Relaxed structures: Fm-3m Rh2P(110) on Im-3m W(111)

4 cells of Rh2P(110) on 5 of W(111), with [1-10] along [1-21]; the film is strained by +1.6% and −0.5% in the plane and +0.0% along its normal. The learned potential PET-MAD placed the film on the substrate, for up to three pairs of terminations. DFT then relaxed up to 6 Å on each side of the interface, with the rest of the substrate held and the rest of the film rigid, and the same atoms of each slab alone.

The interface (24 P, 48 Rh and 65 W atoms), relaxed in r2SCAN+rVV10:
137
Lattice="0 7.7376 0 -11.1682 -3.8688 0 0 0 35.84" pbc="T T F"
W -8.93 -0.004 6.968
W -4.463 -0.004 6.968
W -11.163 3.865 6.968
W -6.696 3.865 6.968
W -2.229 3.865 6.968
W -8.928 -2.583 7.698
W -11.162 1.286 7.698
W -6.694 1.286 7.698
W -2.227 1.286 7.698
W -4.461 5.154 7.698
W -11.164 -1.295 8.486
W -6.697 -1.295 8.486
W -8.93 2.573 8.486
W -4.463 2.573 8.486
W -2.229 6.442 8.486
W -8.931 -0.002 9.456
W -4.463 -0.002 9.456
W -11.164 3.867 9.456
W -6.697 3.867 9.456
W -2.23 3.867 9.456
W -8.932 -2.581 10.371
W -11.165 1.288 10.371
W -6.698 1.288 10.371
W -2.231 1.288 10.371
W -4.464 5.157 10.371
W -11.166 -1.29 11.281
W -6.699 -1.29 11.281
W -8.933 2.579 11.281
W -4.465 2.579 11.281
W -2.232 6.447 11.281
W -8.935 0 12.204
W -4.467 0 12.204
W 0 0 12.204
W -6.701 3.869 12.204
W -2.234 3.869 12.204
W -8.931 -2.588 13.143
W -6.701 1.299 13.139
W -2.231 1.294 13.109
W -4.468 5.151 13.139
W -0.001 5.165 13.108
W -6.701 -1.305 14.028
W -8.932 2.586 14.029
W -4.468 2.587 14.03
W -0.005 2.577 14.005
W -2.228 6.442 14.004
W -8.934 0.004 14.89
W -4.47 0.001 14.891
W -0.005 0.008 14.968
W -6.699 3.85 15.006
W -2.228 3.876 14.968
W -2.232 1.288 15.804
W 0 5.155 15.802
W -8.953 -2.586 15.886
W -6.701 1.264 15.903
W -4.45 5.152 15.888
W -6.702 -1.323 16.749
W -0.018 2.585 16.727
W -2.214 6.449 16.724
W -8.966 2.579 16.763
W -4.431 2.579 16.76
W -8.934 -0.036 17.422
W -4.463 -0.033 17.422
W -0.054 -0.015 17.7
W -6.703 3.841 17.664
W -2.189 3.855 17.71
Rh -2.219 1.286 18.512
Rh -0.014 5.154 18.509
Rh -8.028 -1.894 19.137
P -4.148 3.928 19.139
P -9.275 3.953 19.141
Rh -5.371 5.839 19.138
Rh -5.374 1.968 19.234
Rh -10.841 -1.664 19.286
Rh -8.092 1.981 19.258
Rh -2.568 6.085 19.282
P -9.492 0.147 19.676
P -3.925 0.165 19.676
Rh -10.896 3.886 20.959
Rh -2.531 3.903 20.969
P -6.708 -1.883 21.205
P -1.092 2.053 21.167
Rh -8.112 3.965 21.204
Rh -5.316 3.955 21.195
P -1.171 5.919 21.18
Rh -8.064 0.084 21.315
Rh -5.358 0.086 21.313
Rh -10.975 0.183 21.31
Rh -2.449 0.184 21.315
P -6.718 2.059 21.275
Rh -10.91 -1.886 23.109
Rh -2.521 2.113 23.147
P -9.51 3.974 23.128
P -3.921 3.974 23.125
Rh -2.528 5.863 23.12
Rh -8.113 -1.849 23.168
P -9.524 0.101 23.223
P -3.908 0.105 23.223
Rh -5.316 2.05 23.177
Rh -10.914 2.107 23.15
Rh -8.12 2.053 23.177
Rh -5.322 5.882 23.165
Rh -10.899 -3.76 25.106
P -6.715 -1.824 25.093
Rh -10.899 0.109 25.106
Rh -8.115 0.108 25.105
Rh -5.314 0.109 25.106
Rh -2.53 0.108 25.105
P -6.715 2.045 25.093
P -1.131 2.045 25.093
Rh -8.115 3.977 25.105
Rh -5.314 3.978 25.106
Rh -2.53 3.977 25.105
P -1.131 5.914 25.093
Rh -10.9 -1.827 27.011
Rh -8.12 -1.827 27.012
Rh -5.316 -1.827 27.011
Rh -10.9 2.042 27.011
Rh -8.12 2.041 27.012
Rh -5.316 2.042 27.011
Rh -2.536 2.041 27.012
Rh -2.536 5.91 27.012
P -9.507 0.109 27.068
P -3.923 0.109 27.068
P -9.507 3.978 27.068
P -3.923 3.978 27.068
Rh -10.911 -3.761 28.925
P -6.715 -1.826 28.885
Rh -10.911 0.108 28.925
Rh -8.097 0.106 28.925
Rh -5.327 0.108 28.925
Rh -2.513 0.106 28.925
P -6.715 2.043 28.885
P -1.131 2.043 28.885
Rh -8.097 3.975 28.925
Rh -5.327 3.977 28.925
Rh -2.513 3.975 28.925
P -1.131 5.912 28.885

The strained slab of Fm-3m Rh2P(110) alone (24 P and 48 Rh atoms), relaxed in r2SCAN+rVV10:
72
Lattice="0 7.7376 0 -11.1682 -3.8688 0 0 0 23.04" pbc="T T F"
Rh -10.893 -1.868 6.712
Rh -8.113 -1.863 6.713
P -9.503 0.069 6.736
P -3.919 0.069 6.736
Rh -10.894 2.001 6.713
Rh -8.113 2.005 6.713
Rh -5.31 2.001 6.713
Rh -2.529 2.006 6.713
P -9.503 3.938 6.736
P -3.919 3.938 6.736
Rh -5.31 5.87 6.713
Rh -2.529 5.874 6.713
P -6.712 -1.865 8.584
Rh -10.902 0.071 8.626
Rh -8.105 0.067 8.627
Rh -5.318 0.071 8.627
Rh -2.521 0.067 8.627
P -6.712 2.004 8.583
P -1.127 2.004 8.583
Rh -10.902 3.94 8.627
Rh -8.105 3.936 8.627
Rh -5.318 3.939 8.626
Rh -2.521 3.936 8.627
P -1.128 5.872 8.583
Rh -10.906 -1.867 10.545
Rh -8.102 -1.863 10.545
Rh -10.906 2.002 10.545
Rh -8.102 2.006 10.545
Rh -5.322 2.002 10.545
Rh -2.518 2.006 10.545
Rh -5.322 5.87 10.545
Rh -2.518 5.874 10.545
P -9.504 0.069 10.557
P -3.92 0.069 10.557
P -9.504 3.938 10.557
P -3.92 3.938 10.557
P -6.712 -1.863 12.476
Rh -10.896 0.07 12.488
Rh -8.112 0.069 12.488
Rh -5.312 0.07 12.488
Rh -2.528 0.069 12.488
P -6.712 2.006 12.476
P -1.128 2.006 12.476
Rh -10.896 3.939 12.488
Rh -8.112 3.938 12.488
Rh -5.312 3.939 12.488
Rh -2.528 3.938 12.488
P -1.128 5.875 12.476
Rh -10.897 -1.866 14.394
Rh -8.117 -1.867 14.395
Rh -10.897 2.003 14.394
Rh -8.117 2.002 14.395
Rh -5.313 2.003 14.394
Rh -2.533 2.002 14.395
Rh -5.313 5.872 14.394
Rh -2.533 5.871 14.395
P -9.504 0.07 14.45
P -3.92 0.07 14.45
P -9.504 3.939 14.45
P -3.92 3.939 14.45
P -6.712 -1.865 16.268
Rh -10.908 0.069 16.308
Rh -8.094 0.067 16.308
Rh -5.324 0.069 16.308
Rh -2.51 0.067 16.308
P -6.712 2.004 16.268
P -1.128 2.004 16.268
Rh -10.908 3.938 16.308
Rh -8.094 3.936 16.308
Rh -5.324 3.938 16.308
Rh -2.51 3.936 16.308
P -1.128 5.873 16.268
